Relaxed point defects in Cu2SnSe2S (Cc)

Each is one defect in a periodic cell, named by the atoms that it adds and removes. Nearby atoms may have rearranged, and its site needn't be the most stable one. Unless it was free, the lattice is the bulk crystal's, which may come from another functional.

One Cu vacancy (Cu15S8Se16Sn8, charge -1), relaxed in r2SCAN:
47
Lattice="5.7107 -5.9431 -6.515 5.7107 5.9431 -6.515 8.0347 -5.9431 6.465" pbc="T T T"
Se 10.15 -1.027 -9.89
Sn 12.607 -1.08 -9.181
Cu 9.292 1.077 -9.082
Cu 9.023 -2.935 -8.906
Se 12.432 -4.932 -6.673
S 9.222 -2.855 -6.628
Se 9.013 1.016 -6.649
Se 5.797 -1.148 -6.502
Se 12.643 -1.134 -6.533
Sn 8.011 -4.822 -5.867
Sn 14.87 -4.821 -5.933
Cu 11.316 -3.023 -5.692
Cu 8.173 -1.051 -5.735
Cu 7.88 2.923 -5.687
Se 11.27 -6.956 -3.399
S 4.632 -3.084 -3.411
S 11.519 -3.084 -3.402
Se 7.83 -1.135 -3.355
S 8.061 2.845 -3.398
Se 14.945 -4.802 -3.284
Se 8.017 -4.719 -3.261
Se 11.515 1.133 -3.271
Se 4.637 1.132 -3.248
Sn 13.718 -7.073 -2.677
Sn 3.427 -1.17 -2.662
Sn 10.253 -1.129 -2.694
Cu 10.371 -4.864 -2.621
Cu 7.055 1.008 -2.588
Cu 10.144 -8.889 -2.453
Cu 13.599 -2.933 -2.437
Se 13.604 -10.85 -0.173
S 10.359 -8.788 -0.173
Se 10.161 -4.903 -0.17
S 13.816 -2.85 -0.157
S 6.985 -2.861 -0.12
Se 3.521 -1.15 -0.001
Se 10.39 -1.145 -0.034
Sn 5.753 -4.766 0.593
Sn 12.599 -4.823 0.581
Cu 9.301 -6.983 0.676
Cu 5.902 -1.087 0.711
Cu 12.749 -1.043 0.68
Cu 12.438 -8.952 0.797
Cu 9.035 -3.004 0.842
Se 9.013 -6.962 3.089
S 9.265 -3.082 3.122
Cu 8.181 -4.874 3.926

One interstitial Cu atom (Cu17S8Se16Sn8, charge +1), relaxed in r2SCAN:
49
Lattice="5.7107 -5.9431 -6.515 5.7107 5.9431 -6.515 8.0347 -5.9431 6.465" pbc="T T T"
Se 10.076 -1.042 -9.899
Sn 12.516 -1.136 -9.171
Cu 9.244 1.035 -9.052
Cu 8.937 -2.928 -8.91
Se 12.462 -4.919 -6.777
S 9.186 -2.856 -6.648
Se 8.937 1.008 -6.647
Se 5.754 -1.173 -6.479
Se 12.664 -1.098 -6.531
Sn 7.962 -4.822 -5.903
Sn 14.897 -4.837 -5.909
Sn 11.368 1.125 -5.894
Cu 11.296 -2.914 -5.799
Cu 8.112 -1.074 -5.805
Cu 7.836 2.918 -5.689
Cu 11.513 -5.048 -4.603
Se 11.275 -7.057 -3.35
S 4.605 -3.13 -3.382
S 11.503 -3.06 -3.395
Se 7.783 -1.08 -3.414
S 8.042 2.852 -3.409
Se 8.033 -4.817 -3.261
Se 14.907 -4.808 -3.274
Se 11.475 1.143 -3.254
Se 4.558 1.147 -3.248
Cu 6.922 1.035 -2.811
Sn 10.212 -1.103 -2.65
Sn 13.753 -7.11 -2.641
Sn 3.392 -1.159 -2.648
Cu 10.366 -4.855 -2.473
Cu 10.047 -8.993 -2.365
Cu 6.665 -2.982 -2.414
Cu 13.594 -2.942 -2.429
Se 13.558 -10.883 -0.164
S 6.947 -2.915 -0.151
S 13.79 -2.858 -0.16
S 10.363 -8.796 -0.13
Se 10.132 -4.925 -0.117
Se 3.465 -1.166 -0.003
Se 10.367 -1.177 -0.008
Sn 12.581 -4.824 0.579
Cu 5.831 -1.138 0.575
Cu 9.307 -7.008 0.712
Cu 12.726 -1.07 0.687
Cu 12.454 -8.982 0.802
Cu 9.018 -3.011 0.83
Se 8.982 -6.982 3.095
S 9.204 -3.142 3.103
Cu 8.13 -4.915 3.951

Se in place of one Cu atom (Cu15S8Se17Sn8, charge +1), loosely relaxed in r2SCAN:
48
Lattice="5.7107 -5.9431 -6.515 5.7107 5.9431 -6.515 8.0347 -5.9431 6.465" pbc="T T T"
Se 10.125 -1.014 -9.962
Sn 12.54 -1.082 -9.171
Cu 9.268 1.084 -9.184
Cu 8.934 -2.894 -9.035
S 9.404 -3.013 -6.824
Se 9.007 1.013 -6.78
Se 12.487 -4.951 -6.602
S 5.825 3.078 -6.644
Se 12.664 -1.149 -6.538
Sn 14.974 -4.882 -5.961
Sn 8.023 -4.81 -5.943
Sn 11.397 1.095 -5.898
Cu 11.397 -3.072 -5.691
Cu 7.946 2.863 -5.724
Se 8.536 -1.288 -4.882
Se 11.242 -6.969 -3.453
S 4.617 -3.085 -3.468
S 11.57 -3.14 -3.421
S 8.072 2.918 -3.431
Se 8.065 -4.776 -3.288
Se 14.939 -4.795 -3.324
Se 11.501 1.148 -3.276
Se 4.574 1.189 -3.318
Sn 10.263 -1.159 -2.797
Sn 13.669 -7.039 -2.695
Sn 3.414 -1.107 -2.679
Se 7.601 -0.918 -2.666
Cu 10.441 -4.88 -2.601
Cu 10.154 -8.884 -2.451
Cu 6.862 1.333 -2.466
Cu 13.613 -2.934 -2.441
Cu 6.572 -3.088 -2.314
Se 13.608 -10.843 -0.197
S 10.361 -8.782 -0.182
Se 10.133 -4.91 -0.194
Se 13.78 -7.048 -0.098
S 6.943 -2.911 -0.076
Se 10.471 -1.198 -0.062
Se 3.505 -1.148 -0.042
Sn 12.585 -4.816 0.502
Cu 12.796 -1.059 0.63
Cu 12.464 -8.91 0.694
Cu 9.31 -6.983 0.674
Cu 5.841 -1.085 0.666
Cu 9.073 -2.99 0.796
Se 9.003 -6.963 3.069
S 9.182 -3.064 3.077
Cu 8.167 -4.882 3.916
